Relaxed structures from a DFT study of the reaction H* + H* → H2(g) (recombinative desorption) at neighbouring atoms of two dimers in one row (Si-H and Si-H) on otherwise clean Si(001)-2×1, with one Ga atom just under the site

They can include metastable forms and reference structures, such as a clean host or a free molecule. Learned potentials proposed many of the starting structures, and made any amorphous part.

A slab (GaH34Si111, net moment 1 μB), relaxed in r2SCAN+rVV10 with the first 64 atoms held:
146
Lattice="15.3748 0 0 0 15.3748 0 0 0 22.5" pbc="T T F"
H 1.922 0.789 6
H 5.766 0.789 6
H 9.609 0.789 6
H 13.453 0.789 6
H 1.922 3.055 6
H 5.766 3.055 6
H 9.609 3.055 6
H 13.453 3.055 6
H 1.922 4.633 6
H 5.766 4.633 6
H 9.609 4.633 6
H 13.453 4.633 6
H 1.922 6.899 6
H 5.766 6.899 6
H 9.609 6.899 6
H 13.453 6.899 6
H 1.922 8.476 6
H 5.766 8.476 6
H 9.609 8.476 6
H 13.453 8.476 6
H 1.922 10.742 6
H 5.766 10.742 6
H 9.609 10.742 6
H 13.453 10.742 6
H 1.922 12.32 6
H 5.766 12.32 6
H 9.609 12.32 6
H 13.453 12.32 6
H 1.922 14.586 6
H 5.766 14.586 6
H 9.609 14.586 6
H 13.453 14.586 6
Si 1.922 1.922 6.968
Si 5.766 1.922 6.968
Si 9.609 1.922 6.968
Si 13.453 1.922 6.968
Si 1.922 5.766 6.968
Si 5.766 5.766 6.968
Si 9.609 5.766 6.968
Si 13.453 5.766 6.968
Si 1.922 9.609 6.968
Si 5.766 9.609 6.968
Si 9.609 9.609 6.968
Si 13.453 9.609 6.968
Si 1.922 13.453 6.968
Si 5.766 13.453 6.968
Si 9.609 13.453 6.968
Si 13.453 13.453 6.968
Si 0 1.922 8.327
Si 3.844 1.922 8.327
Si 7.687 1.922 8.327
Si 11.531 1.922 8.327
Si 0 5.766 8.327
Si 3.844 5.766 8.327
Si 7.687 5.766 8.327
Si 11.531 5.766 8.327
Si 0 9.609 8.327
Si 3.844 9.609 8.327
Si 7.687 9.609 8.327
Si 11.531 9.609 8.327
Si 0 13.453 8.327
Si 3.844 13.453 8.327
Si 7.687 13.453 8.327
Si 11.531 13.453 8.327
Si 3.899 0.002 9.669
Si 7.671 -0.001 9.678
Si 15.363 -0.001 9.68
Si 3.866 3.844 9.681
Si 11.558 3.846 9.681
Si 15.318 3.843 9.674
Si 7.641 3.85 9.694
Si 3.886 7.695 9.67
Si 7.658 7.679 9.703
Si 11.534 7.673 9.724
Si 15.342 7.691 9.678
Si 3.873 11.532 9.688
Si 7.643 11.528 9.689
Si 11.56 11.53 9.681
Si 15.326 11.535 9.674
Si 11.598 15.372 9.679
Si 1.956 0 10.938
Si 1.895 3.842 10.933
Si 1.935 7.692 10.932
Si 1.901 11.532 10.939
Si 9.604 11.485 10.95
Si 9.639 15.33 10.933
Si 9.607 3.835 10.956
Si 5.782 0.012 11.112
Si 13.49 0 11.131
Si 13.441 3.85 11.13
Si 5.74 3.874 11.136
Si 9.575 7.614 11.051
Si 5.755 7.708 11.122
Si 13.465 7.701 11.13
Si 5.755 11.537 11.147
Si 13.446 11.548 11.123
Si 9.68 1.887 12.227
Si 1.894 5.767 12.249
Si 1.934 1.923 12.263
Si 1.927 9.61 12.265
Si 9.606 9.587 12.307
Si 9.651 13.413 12.26
Si 1.93 13.454 12.265
Si 9.599 5.643 12.432
Si 5.747 1.934 12.51
Si 13.485 1.923 12.527
Si 5.694 5.804 12.525
Si 13.495 5.782 12.526
Si 13.48 9.632 12.521
Si 5.759 13.483 12.528
Si 13.465 13.461 12.542
Si 5.775 9.618 12.557
Si 7.798 2.003 13.709
Si 7.801 13.493 13.748
Si 3.744 1.829 13.803
Si 11.466 1.843 13.761
Si 0.12 2.034 13.796
Si 0.112 5.663 13.798
Si 11.518 5.809 13.805
Si 3.692 5.899 13.772
Si 3.742 9.511 13.797
Si 11.468 9.642 13.765
Si 0.113 9.729 13.797
Si 7.809 9.699 13.812
Si 0.114 13.353 13.797
Si 11.438 13.528 13.786
Si 3.745 13.576 13.803
Ga 7.558 6.003 13.995
Si 0.996 0.007 14.536
Si 8.822 0.078 14.49
Si 2.851 3.862 14.524
Si 0.988 7.699 14.532
Si 2.862 11.543 14.53
Si 8.613 4.014 14.56
Si 10.913 3.828 14.868
Si 10.84 11.577 14.927
Si 10.853 7.737 14.953
Si 8.448 11.619 14.999
Si 8.47 7.87 15.12
Si 11.016 0.016 15.213
Si 3.222 0.014 15.26
Si 0.631 3.848 15.257
Si 3.208 7.699 15.256
Si 0.639 11.542 15.256
H 7.908 11.632 16.389
H 8.047 7.989 16.545

A slab (GaH32Si111, net moment 1 μB), relaxed in r2SCAN+rVV10 with the first 64 atoms held:
144
Lattice="15.3748 0 0 0 15.3748 0 0 0 22.5" pbc="T T F"
H 1.922 0.789 6
H 5.766 0.789 6
H 9.609 0.789 6
H 13.453 0.789 6
H 1.922 3.055 6
H 5.766 3.055 6
H 9.609 3.055 6
H 13.453 3.055 6
H 1.922 4.633 6
H 5.766 4.633 6
H 9.609 4.633 6
H 13.453 4.633 6
H 1.922 6.899 6
H 5.766 6.899 6
H 9.609 6.899 6
H 13.453 6.899 6
H 1.922 8.476 6
H 5.766 8.476 6
H 9.609 8.476 6
H 13.453 8.476 6
H 1.922 10.742 6
H 5.766 10.742 6
H 9.609 10.742 6
H 13.453 10.742 6
H 1.922 12.32 6
H 5.766 12.32 6
H 9.609 12.32 6
H 13.453 12.32 6
H 1.922 14.586 6
H 5.766 14.586 6
H 9.609 14.586 6
H 13.453 14.586 6
Si 1.922 1.922 6.968
Si 5.766 1.922 6.968
Si 9.609 1.922 6.968
Si 13.453 1.922 6.968
Si 1.922 5.766 6.968
Si 5.766 5.766 6.968
Si 9.609 5.766 6.968
Si 13.453 5.766 6.968
Si 1.922 9.609 6.968
Si 5.766 9.609 6.968
Si 9.609 9.609 6.968
Si 13.453 9.609 6.968
Si 1.922 13.453 6.968
Si 5.766 13.453 6.968
Si 9.609 13.453 6.968
Si 13.453 13.453 6.968
Si 0 1.922 8.327
Si 3.844 1.922 8.327
Si 7.687 1.922 8.327
Si 11.531 1.922 8.327
Si 0 5.766 8.327
Si 3.844 5.766 8.327
Si 7.687 5.766 8.327
Si 11.531 5.766 8.327
Si 0 9.609 8.327
Si 3.844 9.609 8.327
Si 7.687 9.609 8.327
Si 11.531 9.609 8.327
Si 0 13.453 8.327
Si 3.844 13.453 8.327
Si 7.687 13.453 8.327
Si 11.531 13.453 8.327
Si 3.899 0.001 9.669
Si 7.67 0.001 9.674
Si 11.601 -0.001 9.674
Si 15.363 -0.001 9.68
Si 3.863 3.843 9.68
Si 7.643 3.849 9.695
Si 11.558 3.845 9.679
Si 15.317 3.842 9.674
Si 3.886 7.695 9.672
Si 7.661 7.679 9.703
Si 11.532 7.673 9.723
Si 15.339 7.691 9.68
Si 3.873 11.532 9.69
Si 7.645 11.529 9.691
Si 11.558 11.532 9.682
Si 15.324 11.535 9.676
Si 1.955 0 10.938
Si 1.893 3.84 10.934
Si 1.933 7.693 10.932
Si 1.901 11.533 10.94
Si 9.641 15.337 10.92
Si 9.61 3.833 10.956
Si 9.604 11.495 10.956
Si 5.783 0.012 11.111
Si 13.491 0.001 11.131
Si 13.44 3.845 11.13
Si 5.738 3.868 11.133
Si 9.576 7.607 11.052
Si 5.758 7.705 11.126
Si 13.46 7.697 11.134
Si 5.756 11.537 11.15
Si 13.443 11.549 11.127
Si 9.687 1.885 12.223
Si 1.885 5.767 12.249
Si 1.934 1.922 12.265
Si 1.927 9.61 12.265
Si 9.606 9.585 12.307
Si 9.657 13.432 12.26
Si 1.932 13.455 12.265
Si 9.598 5.643 12.434
Si 5.747 1.932 12.511
Si 13.481 1.92 12.53
Si 5.672 5.795 12.522
Si 13.493 5.774 12.531
Si 13.482 9.631 12.527
Si 5.753 13.484 12.53
Si 13.465 13.464 12.547
Si 5.764 9.616 12.562
Si 7.803 1.99 13.704
Si 7.795 13.518 13.749
Si 3.745 1.825 13.804
Si 11.463 1.842 13.767
Si 0.118 2.032 13.797
Si 0.109 5.659 13.802
Si 11.521 5.751 13.818
Si 3.678 5.896 13.774
Si 3.735 9.507 13.805
Si 11.466 9.648 13.768
Si 0.115 9.73 13.8
Si 7.795 9.698 13.821
Si 0.117 13.355 13.798
Si 3.742 13.577 13.807
Si 11.439 13.564 13.792
Ga 7.53 5.921 13.996
Si 1.003 0.008 14.536
Si 8.832 0.081 14.505
Si 2.846 3.855 14.525
Si 0.985 7.696 14.533
Si 2.861 11.543 14.535
Si 8.639 3.974 14.573
Si 10.791 7.71 14.846
Si 10.938 3.799 14.94
Si 8.491 11.63 14.91
Si 10.815 11.594 14.88
Si 8.495 7.809 14.974
Si 11.031 0.029 15.248
Si 3.227 0.013 15.27
Si 0.627 3.843 15.262
Si 3.204 7.693 15.265
Si 0.639 11.543 15.258
